Relaxed surfaces of RhO2 (P42/mnm)

Miller indices refer to the conventional cell with roughly a = 4.5 Å, c = 3.1 Å. A slab's termination, or an adsorbate's site, needn't be the most stable one. Unless it was free, the lattice is the bulk crystal's, which may come from another functional.

A (110) slab (20 O and 10 Rh atoms), relaxed in PBEsol:
30
Lattice="3.0792 0 0 0 6.3151 0 0 0 29.407" pbc="T T F"
O 0 0 7.167
Rh 1.54 0 8.343
O 1.54 1.958 8.287
O 1.54 4.357 8.287
Rh 0 3.158 8.448
O 0 0 9.581
O 0 3.158 10.342
Rh 0 0 11.522
O 1.54 1.219 11.525
O 1.54 5.096 11.525
Rh 1.54 3.158 11.557
O 0 3.158 12.776
O 0 0 13.475
Rh 1.54 0 14.703
O 1.54 1.937 14.703
Rh 0 3.158 14.703
O 1.54 4.378 14.703
O 0 0 15.932
O 0 3.158 16.631
Rh 0 0 17.885
O 1.54 1.219 17.882
Rh 1.54 3.158 17.85
O 1.54 5.096 17.882
O 0 3.158 19.065
O 0 0 19.826
Rh 0 3.158 20.959
Rh 1.54 0 21.064
O 1.54 1.958 21.12
O 1.54 4.357 21.12
O 0 0 22.24

A (101) slab (20 O and 10 Rh atoms), relaxed in PBEsol:
30
Lattice="4.4655 0 0 0 5.4242 0 0 0 26.0366" pbc="T T F"
O 3.575 0.196 7.22
O 3.123 2.908 7.22
Rh 4.351 1.715 7.977
Rh 2.347 4.427 7.977
O 1.365 0.614 8.694
O 0.868 3.326 8.694
O 3.636 1.884 9.759
O 3.062 4.596 9.759
Rh 2.209 0.783 10.473
Rh 0.024 3.496 10.473
O 1.386 2.376 11.259
O 0.847 5.088 11.259
O 3.077 0.937 12.249
O 3.621 3.649 12.249
Rh 2.233 2.532 13.018
Rh 0 5.244 13.018
O 0.844 1.415 13.788
O 1.388 4.127 13.788
O 3.08 2.687 14.778
O 3.619 5.399 14.778
Rh 4.442 1.568 15.563
Rh 2.257 4.28 15.563
O 1.403 0.468 16.278
O 0.829 3.18 16.278
O 3.597 1.737 17.343
O 3.101 4.449 17.343
Rh 2.118 0.637 18.06
Rh 0.114 3.349 18.06
O 1.342 2.155 18.817
O 0.891 4.867 18.817

A (320) slab (36 O and 18 Rh atoms), relaxed in PBEsol with the first 21 atoms held:
54
Lattice="3.0792 0 0 0 16.1005 0 0 0 26.6374" pbc="T T F"
O 1.54 13.667 11.222
Rh 0 14.862 11.461
O 1.54 16.057 11.7
O 0 11.527 12.036
Rh 1.54 1.858 12.08
O 0 8.289 12.124
O 1.54 3.759 12.46
Rh 0 4.954 12.699
O 1.54 6.149 12.938
O 0 1.619 13.275
Rh 1.54 8.05 13.319
O 0 14.482 13.362
O 1.54 9.952 13.699
Rh 0 11.146 13.938
O 1.54 12.341 14.177
O 0 7.811 14.513
O 0 4.574 14.601
Rh 1.54 14.243 14.557
O 1.54 0.044 14.937
Rh 0 1.238 15.176
O 1.54 2.433 15.415
O 0 15.507 7.229
O 0 5.82 8.423
Rh 1.54 15.553 8.374
O 1.54 1.392 8.477
Rh 0 2.5 9.032
O 1.54 3.7 9.18
Rh 1.54 5.605 9.582
O 0 15.253 9.572
O 0 12.011 9.661
O 1.54 7.534 9.879
Rh 0 8.676 10.269
O 1.54 9.882 10.358
O 0 5.365 10.799
Rh 1.54 11.772 10.821
O 0 1.97 10.859
O 0 13.959 15.733
Rh 1.54 4.338 15.804
O 0 10.763 15.849
O 1.54 6.216 16.319
Rh 0 7.44 16.377
O 1.54 8.589 16.762
O 0 4.008 16.98
O 0 0.867 17.082
Rh 1.54 10.528 17.07
O 1.54 12.436 17.528
Rh 0 13.649 17.596
O 1.54 14.8 17.965
O 0 10.299 18.22
Rh 1.54 0.636 18.303
O 1.54 2.518 18.76
Rh 0 3.751 18.871
O 1.54 4.821 19.29
O 0 0.377 19.452

A (320) slab (72 O and 36 Rh atoms), relaxed in PBEsol:
108
Lattice="6.1584 0 0 0 16.1005 0 0 0 25.4865" pbc="T T F"
O 0.004 5.876 7.201
O 3.075 5.876 7.201
O 1.54 1.5 7.264
O 4.619 1.574 7.333
Rh 1.54 15.753 7.636
Rh 3.108 2.619 7.863
Rh 6.129 2.619 7.863
O 1.54 3.776 8.08
O 4.619 3.814 8.053
Rh 1.54 5.69 8.367
Rh 4.619 5.713 8.373
O 0.042 15.196 8.431
O 3.037 15.196 8.431
O 0.003 12.062 8.483
O 3.076 12.062 8.483
O 1.54 7.631 8.611
O 4.619 7.638 8.613
Rh 0.001 8.756 9.061
Rh 3.078 8.756 9.061
O 1.54 9.941 9.206
O 4.619 9.943 9.212
O 0 5.49 9.586
O 3.079 5.49 9.586
Rh 1.54 11.829 9.644
Rh 4.619 11.829 9.64
O 0.002 1.938 9.666
O 3.077 1.938 9.666
O 1.54 13.695 10.12
O 4.619 13.701 10.07
Rh 3.084 14.89 10.311
Rh 6.154 14.89 10.311
O 1.54 16.072 10.619
O 4.619 16.073 10.588
O 3.081 11.567 10.85
O 6.157 11.567 10.85
Rh 1.54 1.886 10.916
Rh 4.619 1.88 10.915
O 3.083 8.195 10.877
O 6.155 8.195 10.877
O 1.54 3.801 11.137
O 4.619 3.8 11.141
Rh 0 4.984 11.459
Rh 3.079 4.984 11.459
O 1.54 6.157 11.766
O 4.619 6.156 11.767
O 3.081 1.735 12.148
O 6.157 1.735 12.148
Rh 1.54 8.066 12.087
Rh 4.619 8.064 12.097
O 3.085 14.436 12.199
O 6.153 14.436 12.199
O 1.54 9.966 12.434
O 4.619 9.965 12.438
Rh 0 11.146 12.743
Rh 3.079 11.146 12.743
O 1.54 12.328 13.048
O 4.619 12.327 13.053
O 0.002 4.458 13.339
O 3.078 4.458 13.339
O 0.006 7.857 13.288
O 3.073 7.857 13.288
Rh 1.54 14.229 13.389
Rh 4.619 14.227 13.4
O 1.54 0.037 13.719
O 4.619 0.035 13.721
Rh 0 1.209 14.027
Rh 3.079 1.209 14.027
O 1.54 2.393 14.345
O 4.619 2.391 14.349
Rh 1.54 4.313 14.572
Rh 4.619 4.307 14.57
O 0.002 10.726 14.637
O 3.077 10.726 14.637
O 0.004 14.098 14.609
O 3.076 14.098 14.609
O 1.54 6.22 14.899
O 4.619 6.221 14.868
Rh 0.005 7.403 15.176
Rh 3.074 7.403 15.176
O 1.54 8.592 15.417
O 4.619 8.598 15.366
O 3.082 4.254 15.821
O 6.156 4.254 15.821
Rh 1.54 10.464 15.847
Rh 4.619 10.464 15.842
O 0 0.702 15.9
O 3.079 0.702 15.9
O 1.54 12.35 16.275
O 4.619 12.352 16.281
Rh 3.08 13.537 16.426
Rh 6.157 13.537 16.426
O 1.54 14.655 16.873
O 4.619 14.662 16.876
O 3.083 10.231 17.004
O 6.155 10.231 17.004
Rh 1.54 0.48 17.114
Rh 4.619 0.503 17.12
O 3.121 7.097 17.055
O 6.117 7.097 17.055
O 1.54 2.379 17.434
O 4.619 2.416 17.407
Rh 0.029 3.573 17.623
Rh 3.05 3.573 17.623
Rh 4.619 6.54 17.85
O 1.54 4.619 18.153
O 4.619 4.692 18.223
O 3.083 0.316 18.286
O 6.154 0.316 18.286

A (210) slab (24 O and 12 Rh atoms), relaxed in PBEsol with the first 16 atoms held:
36
Lattice="3.0792 0 0 0 9.9851 0 0 0 26.8647" pbc="T T F"
O 1.54 2.838 11.164
O 0 7.375 11.392
Rh 0 3.994 11.549
O 0 0.613 11.707
O 1.54 5.15 11.935
Rh 1.54 6.99 12.548
O 1.54 8.829 13.161
O 0 3.381 13.389
Rh 0 0 13.546
O 0 6.604 13.704
O 1.54 1.156 13.932
Rh 1.54 2.996 14.545
O 1.54 4.835 15.158
O 0 9.372 15.386
Rh 0 5.991 15.543
O 0 2.61 15.701
O 1.54 0.966 7.017
O 0 5.377 7.412
Rh 0 1.972 7.575
O 1.54 3.177 7.852
Rh 1.54 4.991 8.525
O 1.54 6.878 9.077
O 0 1.456 9.412
Rh 0 7.973 9.593
O 0 4.614 9.709
O 1.54 9.179 9.803
Rh 1.54 0.995 10.542
O 1.54 7.144 15.919
Rh 1.54 8.975 16.558
O 1.54 0.808 17.244
O 0 5.379 17.371
Rh 0 1.999 17.505
O 0 8.588 17.681
O 1.54 3.041 18.161
Rh 1.54 4.95 18.527
O 0 4.853 19.669

A (100) slab (12 O and 6 Rh atoms), relaxed in PBEsol:
18
Lattice="3.0792 0 0 0 4.4655 0 0 0 27.2267" pbc="T T F"
O 1.54 3.724 7.106
Rh 0 4.407 8.023
O 1.54 0.977 8.741
O 0 3.181 9.504
Rh 1.54 2.192 10.243
O 0 1.271 11.06
O 1.54 3.52 11.682
Rh 0 4.427 12.496
O 1.54 0.861 13.32
O 0 3.094 13.906
Rh 1.54 2.194 14.731
O 0 1.287 15.544
O 1.54 3.503 16.167
Rh 0 4.425 16.984
O 1.54 0.949 17.722
O 0 3.209 18.486
Rh 1.54 2.174 19.204
O 0 1.491 20.121

A (310) slab (32 O and 16 Rh atoms), relaxed in PBEsol with the first 20 atoms held:
48
Lattice="3.0792 0 0 0 14.1211 0 0 0 27.2714" pbc="T T F"
O 1.54 1.734 11.406
O 0 13.576 11.629
Rh 0 2.824 11.951
Rh 1.54 9.885 11.951
O 0 6.193 12.274
O 1.54 3.914 12.496
O 1.54 11.619 12.818
O 0 9.34 13.041
Rh 1.54 5.648 13.363
Rh 0 12.709 13.363
O 0 1.957 13.686
O 1.54 13.799 13.908
O 1.54 7.383 14.231
O 0 5.104 14.453
Rh 1.54 1.412 14.775
Rh 0 8.473 14.775
O 0 11.842 15.098
O 1.54 9.562 15.32
O 1.54 3.147 15.643
O 0 0.867 15.865
O 1.54 0.467 7.042
Rh 0 1.387 7.731
O 0 4.787 8.055
O 1.54 2.543 8.171
O 1.54 10.341 8.465
Rh 1.54 4.241 9.099
Rh 0 11.271 9.139
O 0 0.637 9.488
O 1.54 12.46 9.538
O 1.54 6.032 9.914
O 0 3.696 10.216
Rh 1.54 14.117 10.528
Rh 0 7.044 10.579
O 0 10.527 10.904
O 1.54 8.21 10.957
Rh 0 4.237 16.189
Rh 1.54 11.287 16.204
O 0 7.689 16.543
O 1.54 5.366 16.662
O 1.54 12.992 17.136
O 0 10.755 17.265
Rh 0 0.011 17.565
Rh 1.54 7.037 17.594
O 0 3.419 17.934
O 1.54 0.954 18.357
O 0 6.703 18.696
Rh 1.54 2.787 19.005
O 0 2.525 20.119

A (211) slab (28 O and 14 Rh atoms), relaxed in PBEsol:
42
Lattice="5.4242 0 0 1.9282 6.7561 0 0 0 25.422" pbc="T T F"
O 1.933 1.995 7.15
O 4.769 1.493 7.619
Rh 0.988 0.485 7.765
Rh 1.904 3.707 7.804
O 4.393 6.094 7.818
O 1.722 5.66 8.115
O 5.604 3.85 8.63
O 3.11 3.528 9.227
Rh 5.545 5.726 9.274
Rh 4.653 2.308 9.351
O 0.837 1.243 9.529
O 3.524 0.832 9.902
O 4.003 5.734 10.506
O 6.705 5.367 10.867
Rh 2.89 4.239 11.04
Rh 1.944 0.848 11.06
O 4.492 3.106 11.166
O 1.779 2.743 11.569
O 0.344 0.868 12.201
O 3.056 0.51 12.594
Rh 5.604 2.755 12.711
Rh 6.569 6.133 12.711
O 2.729 5.001 12.828
O 5.441 4.643 13.221
O 4.005 2.767 13.853
O 1.293 2.404 14.256
Rh 2.895 1.271 14.382
Rh 3.841 4.663 14.362
O 4.504 0.144 14.555
O 3.709 6.533 14.916
O 2.261 4.679 15.52
O 4.947 4.267 15.893
Rh 1.132 3.202 16.071
Rh 2.168 6.54 16.148
O 2.674 1.983 16.195
O 5.605 1.661 16.792
O 5.991 6.607 17.307
Rh 3.881 1.803 17.618
O 3.32 6.172 17.604
Rh 4.797 5.026 17.657
O 6.44 4.017 17.803
O 3.851 3.516 18.272

A (311) slab (32 O and 16 Rh atoms), relaxed in PBEsol with the first 18 atoms held:
48
Lattice="5.4242 0 0 0.1802 8.819 0 0 0 24.462" pbc="T T F"
Rh 2.892 5.427 10.525
O 4.476 4.32 10.874
O 2.093 0.16 11.021
Rh 1.928 2.111 11.167
O 1.763 4.062 11.314
O 4.985 8.721 11.46
Rh 1.144 7.613 11.809
O 2.728 6.506 12.158
O 0.345 2.346 12.304
Rh 0.18 4.297 12.451
O 5.44 6.248 12.597
O 3.057 2.088 12.744
Rh 4.64 0.98 13.093
O 0.98 8.692 13.441
O 4.021 4.532 13.588
Rh 3.856 6.483 13.734
O 3.692 8.434 13.881
O 1.309 4.274 14.027
O 1.904 2.521 7.094
O 1.56 6.216 7.342
Rh 1.851 4.331 7.43
O 4.778 2.102 7.672
Rh 1.01 1.139 8.017
O 2.501 0.04 8.301
O 0.131 4.604 8.255
Rh 0.201 6.535 8.64
O 5.405 8.485 8.646
O 3.094 4.406 8.854
Rh 4.63 3.205 9.227
O 0.8 2.177 9.617
O 3.975 6.799 9.67
Rh 3.807 8.741 9.809
O 3.499 1.867 10.035
O 1.309 6.517 10.178
Rh 2.878 3.213 14.394
O 4.406 1.988 14.767
O 2.23 6.726 14.839
Rh 2.181 8.671 15.082
O 1.889 1.821 15.287
O 4.872 6.32 15.352
Rh 1.13 5.311 15.698
O 2.758 4.294 15.981
Rh 0.217 2.156 16.17
O 0.506 0.197 16.342
O 0.159 3.923 16.534
O 3.328 8.515 16.602
Rh 4.925 7.611 16.761
O 0.85 6.399 17.279

A (210) slab (48 O and 24 Rh atoms), relaxed in PBEsol:
72
Lattice="6.1584 0 0 0 9.9851 0 0 0 26.3221" pbc="T T F"
O 1.54 1.038 7.484
O 4.619 1.096 7.563
Rh 1.54 9.144 7.611
O 0.008 5.414 8.025
O 3.071 5.414 8.025
Rh 3.109 2.078 8.203
Rh 6.129 2.078 8.203
O 0.039 8.502 8.335
O 3.04 8.502 8.335
O 4.619 3.248 8.521
O 1.54 3.203 8.551
Rh 1.54 5.037 9.151
Rh 4.619 5.059 9.155
O 4.619 6.856 9.806
O 0.003 1.253 9.945
O 3.076 1.253 9.945
O 1.54 6.835 9.857
Rh 3.084 8.006 10.176
Rh 6.154 8.006 10.176
O 3.081 4.646 10.316
O 6.156 4.646 10.316
O 1.54 9.147 10.6
O 4.619 9.154 10.569
Rh 1.54 1.012 11.167
Rh 4.619 1.007 11.167
O 1.54 2.866 11.703
O 4.619 2.864 11.706
O 3.087 7.366 12.014
O 6.151 7.366 12.014
Rh 0 4.007 12.141
Rh 3.079 4.007 12.141
O 3.081 0.68 12.359
O 6.157 0.68 12.359
O 4.619 5.148 12.565
O 1.54 5.152 12.561
Rh 1.54 6.994 13.153
Rh 4.619 6.986 13.169
O 1.54 8.831 13.758
O 4.619 8.828 13.761
O 0.002 3.314 13.963
O 3.077 3.314 13.963
Rh 0 9.972 14.182
Rh 3.08 9.972 14.182
O 0.008 6.613 14.308
O 3.072 6.613 14.308
O 1.54 1.13 14.616
O 4.619 1.128 14.62
Rh 1.54 2.987 15.156
Rh 4.619 2.982 15.155
O 4.619 4.832 15.722
O 1.54 4.825 15.753
O 0.002 9.333 16.006
O 3.077 9.333 16.006
Rh 0.004 5.974 16.146
Rh 3.075 5.974 16.146
O 3.082 2.741 16.377
O 6.155 2.741 16.377
O 1.54 7.123 16.516
O 4.619 7.144 16.466
Rh 1.54 8.92 17.167
Rh 4.619 8.942 17.171
O 1.54 0.746 17.801
O 4.619 0.791 17.771
O 3.118 5.477 17.987
O 6.119 5.477 17.987
Rh 0.03 1.916 18.119
Rh 3.05 1.916 18.119
O 3.087 8.565 18.297
O 6.151 8.565 18.297
Rh 4.619 4.835 18.711
O 1.54 2.898 18.759
O 4.619 2.956 18.838
